Relaxed structures from a DFT study of a free-standing (010) film of 6 cation layers cut from monoclinic (P21/c) ZrO2; at -1.5% biaxial strain, bare

They can include metastable forms, forms that only their symmetry keeps from distorting, and reference structures, such as a clean host or a free molecule. Many lattices were held, and may come from another functional. Learned potentials proposed many of the starting structures, and made any amorphous part.

A bulk crystal (ZrO2), relaxed in r2SCAN+rVV10 with the lattice of the film's plane held:
{"group": "P2_1/c", "cell": {"a": 5.053, "b": 5.29, "c": 5.212, "beta": 99.13}, "sites": [["O", "4e", 0.0814, 0.6423, 0.3223], ["O", "4e", 0.4451, 0.2397, 0.4837], ["Zr", "4e", 0.2775, 0.5411, 0.7107]]}

A film (24 O and 12 Zr atoms), relaxed in r2SCAN+rVV10:
36
Lattice="5.0528 0 0 0.8274 5.1458 0 0 0 29.1" pbc="T T F"
O 2.511 0.062 7.018
O 5.452 2.612 7.028
Zr 1.463 1.339 8.095
Zr 4.393 3.905 8.09
O 5.04 0.066 8.891
O 2.925 2.609 8.945
O 2.545 0.016 9.648
O 5.443 2.718 9.714
Zr 3.958 1.277 10.506
Zr 1.855 3.946 10.567
O 0.565 0.632 11.447
O 3.145 2.724 11.706
O 3.055 0.206 12.174
O 0.843 3.372 12.298
Zr 1.666 1.559 13.014
Zr 4.261 3.788 13.457
O 4.957 1.766 14.045
O 2.66 2.773 14.479
O 2.247 0.2 14.621
O 5.371 4.339 15.055
Zr 3.848 1.215 15.643
Zr 2.08 4.132 16.086
O 0.43 0.799 16.802
O 3.469 2.779 16.926
O 2.732 0.151 17.394
O 0.979 3.205 17.654
Zr 1.442 1.373 18.533
Zr 4.373 3.85 18.593
O 5.031 0.145 19.385
O 2.961 2.588 19.452
O 2.513 0.036 20.155
O 5.455 2.639 20.209
Zr 3.981 1.332 21.01
Zr 1.878 3.912 21.005
O 5.042 0.04 22.072
O 2.927 2.636 22.082
